Relaxed structures from a DFT study of H2O adsorbed on hydroxylated wurtzite ZnO(0001), with 5.6 bridging OH per nm²

They can include metastable forms and reference structures, such as a clean host or a free molecule. Learned potentials proposed many of the starting structures, and made any amorphous part.

A slab (H14O55Zn48), relaxed in r2SCAN+rVV10 with the first 54 atoms held:
117
Lattice="11.174 0 0 -5.587 9.677 0 0 0 29" pbc="T T F"
H 0.863 1.576 5
H 6.45 1.576 5
H 0.863 4.802 5
H 6.45 4.801 5
H 0.863 8.027 5
H 6.45 8.027 5
O 0.86 1.577 5.964
O 6.447 1.577 5.964
O 3.672 3.197 5.997
O 9.259 3.197 5.997
O 0.86 4.803 5.964
O 6.447 4.803 5.964
O -1.915 6.423 5.997
O 3.672 6.423 5.997
O 0.86 8.028 5.964
O 6.447 8.029 5.964
O -1.915 9.648 5.997
O 3.672 9.649 5.997
Zn 4.475 1.585 6.592
Zn 10.062 1.585 6.592
Zn 1.898 3.19 6.626
Zn 7.486 3.19 6.626
Zn -1.112 4.81 6.592
Zn 4.475 4.81 6.592
Zn -3.688 6.416 6.626
Zn 1.899 6.416 6.626
Zn -1.112 8.036 6.592
Zn 4.475 8.036 6.592
Zn -3.688 9.642 6.626
Zn 1.898 9.642 6.626
O 4.606 1.587 8.586
O 10.193 1.587 8.586
O 1.752 3.179 8.559
O 7.339 3.179 8.559
O -0.981 4.812 8.586
O 4.606 4.812 8.586
O 1.752 6.405 8.559
O 7.339 6.405 8.559
O -0.981 8.038 8.586
O 4.606 8.038 8.586
O -3.836 9.63 8.559
O 1.752 9.63 8.559
Zn 3.638 3.2 9.166
Zn 9.225 3.2 9.166
Zn -1.949 6.425 9.166
Zn 3.638 6.425 9.166
Zn -1.949 9.651 9.166
Zn 3.638 9.651 9.166
Zn 0.864 1.565 9.272
Zn 6.451 1.565 9.272
Zn 0.864 4.791 9.272
Zn 6.451 4.79 9.272
Zn 0.864 8.016 9.272
Zn 6.451 8.016 9.272
O 9.164 3.143 11.123
O 3.581 3.178 11.124
O -2.003 6.394 11.127
O 3.585 6.413 11.117
O -2.001 9.611 11.134
O 3.619 9.662 11.135
O 6.446 1.582 11.22
O 0.877 4.835 11.229
O 6.473 4.819 11.222
O 6.485 8.015 11.226
O 0.88 8.065 11.232
O 0.886 1.586 11.258
Zn 4.541 1.56 11.694
Zn -1.055 4.766 11.673
Zn 4.56 4.796 11.664
Zn -1.036 7.996 11.705
Zn 4.566 8.026 11.664
Zn 10.149 1.586 11.796
Zn 7.398 0.005 11.924
Zn 1.782 3.227 11.925
Zn 7.356 3.195 11.931
Zn 1.787 6.455 11.915
Zn -3.805 9.624 11.94
Zn 7.381 6.411 11.983
O 4.461 1.506 13.622
O -1.071 4.644 13.579
O 4.499 4.757 13.581
O -1.042 7.903 13.643
O 4.544 7.972 13.577
O 10.191 1.564 13.753
O 7.444 0.055 13.919
O 7.287 3.193 13.901
O 1.793 6.533 13.936
O 1.78 3.323 13.957
O 7.399 6.407 13.988
O -3.796 9.6 13.966
Zn 3.707 3.158 14.334
Zn 3.711 6.375 14.302
Zn -1.871 9.53 14.324
Zn 0.871 1.626 14.417
Zn 9.177 3.138 14.429
Zn 0.684 4.946 14.427
Zn -1.851 6.272 14.396
Zn 0.744 8.152 14.437
Zn 3.767 9.587 14.376
Zn 6.23 1.59 14.552
Zn 6.239 4.791 14.551
Zn 6.258 7.986 14.568
O 5.237 3.097 15.707
O 5.215 6.25 15.715
O -0.253 9.526 15.658
O -0.413 5.97 15.8
O 5.062 9.173 15.914
O -1.526 3.357 16.303
O 0.558 1.8 16.408
H -0.769 5.261 16.365
H 0.147 0.896 16.497
H -0.236 2.429 16.479
H 4.741 8.5 16.521
H 5.07 2.992 16.647
H 5.078 6.018 16.637
H -0.344 9.363 16.601
H 8.966 3.115 16.934

A slab (H14O55Zn48), relaxed in r2SCAN+rVV10 with the first 54 atoms held:
117
Lattice="11.174 0 0 -5.587 9.677 0 0 0 29" pbc="T T F"
H 0.863 1.576 5
H 6.45 1.576 5
H 0.863 4.802 5
H 6.45 4.801 5
H 0.863 8.027 5
H 6.45 8.027 5
O 0.86 1.577 5.964
O 6.447 1.577 5.964
O 3.672 3.197 5.997
O 9.259 3.197 5.997
O 0.86 4.803 5.964
O 6.447 4.803 5.964
O -1.915 6.423 5.997
O 3.672 6.423 5.997
O 0.86 8.028 5.964
O 6.447 8.029 5.964
O -1.915 9.648 5.997
O 3.672 9.649 5.997
Zn 4.475 1.585 6.592
Zn 10.062 1.585 6.592
Zn 1.898 3.19 6.626
Zn 7.486 3.19 6.626
Zn -1.112 4.81 6.592
Zn 4.475 4.81 6.592
Zn -3.688 6.416 6.626
Zn 1.899 6.416 6.626
Zn -1.112 8.036 6.592
Zn 4.475 8.036 6.592
Zn -3.688 9.642 6.626
Zn 1.898 9.642 6.626
O 4.606 1.587 8.586
O 10.193 1.587 8.586
O 1.752 3.179 8.559
O 7.339 3.179 8.559
O -0.981 4.812 8.586
O 4.606 4.812 8.586
O 1.752 6.405 8.559
O 7.339 6.405 8.559
O -0.981 8.038 8.586
O 4.606 8.038 8.586
O -3.836 9.63 8.559
O 1.752 9.63 8.559
Zn 3.638 3.2 9.166
Zn 9.225 3.2 9.166
Zn -1.949 6.425 9.166
Zn 3.638 6.425 9.166
Zn -1.949 9.651 9.166
Zn 3.638 9.651 9.166
Zn 0.864 1.565 9.272
Zn 6.451 1.565 9.272
Zn 0.864 4.791 9.272
Zn 6.451 4.79 9.272
Zn 0.864 8.016 9.272
Zn 6.451 8.016 9.272
O 3.623 3.149 11.139
O 9.179 3.236 11.138
O 3.56 6.403 11.141
O -1.992 6.453 11.135
O -1.979 9.62 11.146
O 3.639 9.663 11.108
O 0.886 1.577 11.208
O 6.462 1.61 11.217
O 6.457 4.784 11.22
O 0.878 8.017 11.243
O 6.442 8.008 11.202
O 0.888 4.793 11.259
Zn 10.153 1.62 11.681
Zn -1.04 4.849 11.725
Zn 4.553 4.793 11.694
Zn 4.545 8.017 11.688
Zn 4.573 1.538 11.769
Zn -1.026 8.027 11.808
Zn 1.81 9.669 11.823
Zn 1.816 3.158 11.912
Zn 7.358 6.405 11.913
Zn -3.82 9.617 11.88
Zn 7.376 3.198 11.972
Zn 1.77 6.415 11.978
O 10.154 1.691 13.606
O 4.481 4.771 13.623
O 4.467 8.017 13.612
O 4.589 1.439 13.72
O -1.036 4.954 13.669
O 7.497 0.066 13.762
O -0.972 8.033 13.769
O -3.892 9.592 13.838
O 1.865 3.103 13.919
O 7.285 6.403 13.863
O 7.417 3.222 13.974
O 1.733 6.42 14.077
Zn 9.362 0.036 14.256
Zn 3.778 3.105 14.34
Zn -1.843 3.294 14.336
Zn 3.696 6.396 14.345
Zn 0.762 4.687 14.405
Zn 0.849 8.225 14.447
Zn -2.031 9.591 14.36
Zn 0.71 1.54 14.541
Zn -1.999 6.471 14.455
Zn 6.232 7.998 14.534
Zn 6.374 1.567 14.622
Zn 6.247 4.808 14.555
O 10.885 0.02 15.659
O 5.324 3.171 15.703
O -0.232 3.347 15.677
O 5.267 6.415 15.702
O 0.569 9.603 15.992
O -2.048 6.8 16.353
O -2.002 9.359 16.366
H -2.094 8.341 16.47
H -1.024 9.5 16.478
H 10.783 0.069 16.613
H -0.343 3.536 16.613
H 5.179 3.134 16.652
H 5.15 6.432 16.655
H 1.2 9.564 16.716
H -2.787 6.367 16.788

A slab (H14O55Zn48), relaxed in r2SCAN+rVV10 with the first 54 atoms held:
117
Lattice="11.174 0 0 -5.587 9.677 0 0 0 29" pbc="T T F"
H 0.863 1.576 5
H 6.45 1.576 5
H 0.863 4.802 5
H 6.45 4.801 5
H 0.863 8.027 5
H 6.45 8.027 5
O 0.86 1.577 5.964
O 6.447 1.577 5.964
O 3.672 3.197 5.997
O 9.259 3.197 5.997
O 0.86 4.803 5.964
O 6.447 4.803 5.964
O -1.915 6.423 5.997
O 3.672 6.423 5.997
O 0.86 8.028 5.964
O 6.447 8.029 5.964
O -1.915 9.648 5.997
O 3.672 9.649 5.997
Zn 4.475 1.585 6.592
Zn 10.062 1.585 6.592
Zn 1.898 3.19 6.626
Zn 7.486 3.19 6.626
Zn -1.112 4.81 6.592
Zn 4.475 4.81 6.592
Zn -3.688 6.416 6.626
Zn 1.899 6.416 6.626
Zn -1.112 8.036 6.592
Zn 4.475 8.036 6.592
Zn -3.688 9.642 6.626
Zn 1.898 9.642 6.626
O 4.606 1.587 8.586
O 10.193 1.587 8.586
O 1.752 3.179 8.559
O 7.339 3.179 8.559
O -0.981 4.812 8.586
O 4.606 4.812 8.586
O 1.752 6.405 8.559
O 7.339 6.405 8.559
O -0.981 8.038 8.586
O 4.606 8.038 8.586
O -3.836 9.63 8.559
O 1.752 9.63 8.559
Zn 3.638 3.2 9.166
Zn 9.225 3.2 9.166
Zn -1.949 6.425 9.166
Zn 3.638 6.425 9.166
Zn -1.949 9.651 9.166
Zn 3.638 9.651 9.166
Zn 0.864 1.565 9.272
Zn 6.451 1.565 9.272
Zn 0.864 4.791 9.272
Zn 6.451 4.79 9.272
Zn 0.864 8.016 9.272
Zn 6.451 8.016 9.272
O 3.62 3.154 11.138
O 9.161 3.215 11.128
O -2.004 6.433 11.132
O -1.98 9.622 11.119
O 3.626 9.642 11.126
O 0.874 1.59 11.202
O 6.456 1.592 11.233
O 0.905 4.807 11.245
O 6.449 4.782 11.221
O 3.58 6.43 11.155
O 6.453 8.021 11.2
O 0.882 8.028 11.253
Zn 10.143 1.603 11.675
Zn -1.028 4.82 11.66
Zn 4.543 4.8 11.695
Zn 4.554 1.53 11.771
Zn -1.038 8.033 11.753
Zn 4.575 8.031 11.758
Zn 1.81 3.163 11.906
Zn 7.332 6.412 11.908
Zn -3.804 9.634 11.886
Zn 1.813 9.671 11.886
Zn 7.362 3.194 11.972
Zn 1.785 6.425 11.975
O 10.129 1.677 13.598
O 4.465 4.777 13.625
O -1.002 4.864 13.598
O 4.514 1.421 13.709
O -1.023 7.971 13.703
O 4.593 8.039 13.693
O 1.747 0.001 13.805
O 7.486 0.045 13.865
O 1.84 3.134 13.915
O 7.3 6.375 13.87
O 7.389 3.21 13.981
O 1.754 6.432 14.082
Zn -1.984 6.384 14.237
Zn 9.385 0.019 14.305
Zn 3.752 3.103 14.308
Zn -1.866 3.263 14.329
Zn 0.766 4.707 14.411
Zn 3.746 6.434 14.361
Zn 0.789 8.179 14.416
Zn 0.714 1.548 14.471
Zn -1.978 9.508 14.529
Zn 6.289 1.559 14.6
Zn 6.227 4.807 14.56
Zn 6.41 8.059 14.698
O 10.885 0.136 15.723
O 5.293 3.149 15.707
O -0.285 3.42 15.697
O 5.297 6.367 15.739
O -0.014 9.544 15.738
O -3.063 8.458 16.043
O -1.758 6.402 16.311
H -2.332 7.289 16.389
H 10.687 0.325 16.643
H -0.36 3.564 16.644
H 5.143 3.121 16.656
H -2.276 5.698 16.712
H 5.16 6.296 16.687
H -0.046 9.412 16.689
H -3.394 9.014 16.753

A slab (H14O55Zn48), relaxed in r2SCAN+rVV10 with the first 54 atoms held:
117
Lattice="11.174 0 0 -5.587 9.677 0 0 0 29" pbc="T T F"
H 0.863 1.576 5
H 6.45 1.576 5
H 0.863 4.802 5
H 6.45 4.801 5
H 0.863 8.027 5
H 6.45 8.027 5
O 0.86 1.577 5.964
O 6.447 1.577 5.964
O 3.672 3.197 5.997
O 9.259 3.197 5.997
O 0.86 4.803 5.964
O 6.447 4.803 5.964
O -1.915 6.423 5.997
O 3.672 6.423 5.997
O 0.86 8.028 5.964
O 6.447 8.029 5.964
O -1.915 9.648 5.997
O 3.672 9.649 5.997
Zn 4.475 1.585 6.592
Zn 10.062 1.585 6.592
Zn 1.898 3.19 6.626
Zn 7.486 3.19 6.626
Zn -1.112 4.81 6.592
Zn 4.475 4.81 6.592
Zn -3.688 6.416 6.626
Zn 1.899 6.416 6.626
Zn -1.112 8.036 6.592
Zn 4.475 8.036 6.592
Zn -3.688 9.642 6.626
Zn 1.898 9.642 6.626
O 4.606 1.587 8.586
O 10.193 1.587 8.586
O 1.752 3.179 8.559
O 7.339 3.179 8.559
O -0.981 4.812 8.586
O 4.606 4.812 8.586
O 1.752 6.405 8.559
O 7.339 6.405 8.559
O -0.981 8.038 8.586
O 4.606 8.038 8.586
O -3.836 9.63 8.559
O 1.752 9.63 8.559
Zn 3.638 3.2 9.166
Zn 9.225 3.2 9.166
Zn -1.949 6.425 9.166
Zn 3.638 6.425 9.166
Zn -1.949 9.651 9.166
Zn 3.638 9.651 9.166
Zn 0.864 1.565 9.272
Zn 6.451 1.565 9.272
Zn 0.864 4.791 9.272
Zn 6.451 4.79 9.272
Zn 0.864 8.016 9.272
Zn 6.451 8.016 9.272
O 3.586 3.195 11.116
O 9.187 3.219 11.145
O -1.986 6.392 11.145
O 3.588 6.416 11.115
O 3.567 9.635 11.121
O -2.02 9.653 11.12
O 0.871 1.554 11.222
O 6.485 1.584 11.227
O 6.476 4.8 11.232
O 0.872 8.045 11.222
O 6.486 8.015 11.228
O 0.879 4.799 11.254
Zn 4.564 1.58 11.656
Zn 10.126 1.575 11.666
Zn 4.561 4.805 11.675
Zn -1.048 8.037 11.665
Zn 4.565 8.032 11.656
Zn -1.026 4.805 11.795
Zn 1.786 3.155 11.911
Zn 1.787 6.443 11.908
Zn 7.378 3.193 11.969
Zn 7.379 6.407 11.969
Zn -3.814 9.631 11.966
Zn 1.772 9.647 11.966
O 10.084 1.532 13.582
O 4.535 1.601 13.571
O 4.506 4.805 13.597
O 4.535 8.012 13.572
O -1.088 8.081 13.58
O -0.969 4.806 13.773
O 1.795 3.103 13.924
O 1.799 6.497 13.919
O 7.398 3.196 13.972
O 7.401 6.407 13.971
O -3.822 9.641 13.978
O 1.762 9.638 13.981
Zn 3.685 0.016 14.31
Zn 3.713 3.186 14.315
Zn 3.716 6.424 14.313
Zn 3.685 9.596 14.308
Zn 9.314 3.154 14.381
Zn 0.915 4.801 14.37
Zn -1.856 6.46 14.38
Zn 0.635 8.058 14.541
Zn 0.628 1.54 14.551
Zn 6.246 1.597 14.569
Zn 6.254 4.803 14.568
Zn 6.25 8.008 14.567
O 5.178 0.107 15.735
O 5.263 3.219 15.692
O 5.267 6.395 15.69
O 5.191 9.514 15.726
O -0.555 2.757 15.914
O -0.544 6.865 15.909
O 0.927 4.807 16.41
H -0.873 2.064 16.501
H 0.329 4.011 16.49
H 0.336 5.608 16.489
H -0.853 7.572 16.484
H 5.119 3.266 16.64
H 5.123 6.359 16.639
H 5.026 0.346 16.654
H 5.054 9.31 16.656

A slab (H14O55Zn48), relaxed in r2SCAN+rVV10 with the first 54 atoms held:
117
Lattice="11.174 0 0 -5.587 9.677 0 0 0 29" pbc="T T F"
H 0.863 1.576 5
H 6.45 1.576 5
H 0.863 4.802 5
H 6.45 4.801 5
H 0.863 8.027 5
H 6.45 8.027 5
O 0.86 1.577 5.964
O 6.447 1.577 5.964
O 3.672 3.197 5.997
O 9.259 3.197 5.997
O 0.86 4.803 5.964
O 6.447 4.803 5.964
O -1.915 6.423 5.997
O 3.672 6.423 5.997
O 0.86 8.028 5.964
O 6.447 8.029 5.964
O -1.915 9.648 5.997
O 3.672 9.649 5.997
Zn 4.475 1.585 6.592
Zn 10.062 1.585 6.592
Zn 1.898 3.19 6.626
Zn 7.486 3.19 6.626
Zn -1.112 4.81 6.592
Zn 4.475 4.81 6.592
Zn -3.688 6.416 6.626
Zn 1.899 6.416 6.626
Zn -1.112 8.036 6.592
Zn 4.475 8.036 6.592
Zn -3.688 9.642 6.626
Zn 1.898 9.642 6.626
O 4.606 1.587 8.586
O 10.193 1.587 8.586
O 1.752 3.179 8.559
O 7.339 3.179 8.559
O -0.981 4.812 8.586
O 4.606 4.812 8.586
O 1.752 6.405 8.559
O 7.339 6.405 8.559
O -0.981 8.038 8.586
O 4.606 8.038 8.586
O -3.836 9.63 8.559
O 1.752 9.63 8.559
Zn 3.638 3.2 9.166
Zn 9.225 3.2 9.166
Zn -1.949 6.425 9.166
Zn 3.638 6.425 9.166
Zn -1.949 9.651 9.166
Zn 3.638 9.651 9.166
Zn 0.864 1.565 9.272
Zn 6.451 1.565 9.272
Zn 0.864 4.791 9.272
Zn 6.451 4.79 9.272
Zn 0.864 8.016 9.272
Zn 6.451 8.016 9.272
O 3.587 3.195 11.115
O 9.188 3.219 11.145
O -1.986 6.391 11.145
O 3.587 6.415 11.115
O 3.567 9.635 11.12
O -2.02 9.653 11.12
O 0.872 1.555 11.222
O 6.486 1.584 11.228
O 6.477 4.8 11.232
O 0.872 8.046 11.222
O 6.486 8.016 11.228
O 0.879 4.8 11.254
Zn 4.565 1.579 11.656
Zn 10.126 1.574 11.666
Zn 4.561 4.805 11.675
Zn -1.048 8.037 11.666
Zn 4.565 8.032 11.656
Zn -1.025 4.805 11.795
Zn 1.787 3.156 11.909
Zn 1.787 6.445 11.91
Zn 7.379 3.193 11.969
Zn 7.379 6.407 11.969
Zn -3.814 9.631 11.967
Zn 1.773 9.647 11.967
O 10.086 1.528 13.581
O 4.536 1.598 13.571
O 4.507 4.803 13.597
O 4.536 8.008 13.571
O -1.089 8.078 13.581
O -0.969 4.803 13.774
O 1.798 3.106 13.921
O 1.798 6.499 13.922
O 7.401 3.196 13.972
O 7.4 6.408 13.972
O -3.823 9.642 13.981
O 1.764 9.639 13.98
Zn 3.685 0.013 14.309
Zn 3.716 3.185 14.314
Zn 3.715 6.422 14.314
Zn 3.685 9.593 14.31
Zn 9.317 3.149 14.381
Zn 0.916 4.802 14.37
Zn -1.858 6.456 14.381
Zn 0.632 1.544 14.546
Zn 0.632 8.061 14.547
Zn 6.249 1.596 14.568
Zn 6.255 4.802 14.567
Zn 6.248 8.008 14.569
O 5.184 0.1 15.731
O 5.267 3.215 15.69
O 5.266 6.391 15.691
O 5.182 9.504 15.733
O -0.547 2.747 15.911
O -0.549 6.857 15.911
O 0.928 4.802 16.41
H -0.859 2.046 16.491
H 0.334 4.003 16.489
H 0.333 5.601 16.489
H -0.862 7.557 16.493
H 5.123 3.257 16.639
H 5.122 6.349 16.64
H 5.039 0.322 16.655
H 5.035 9.277 16.655
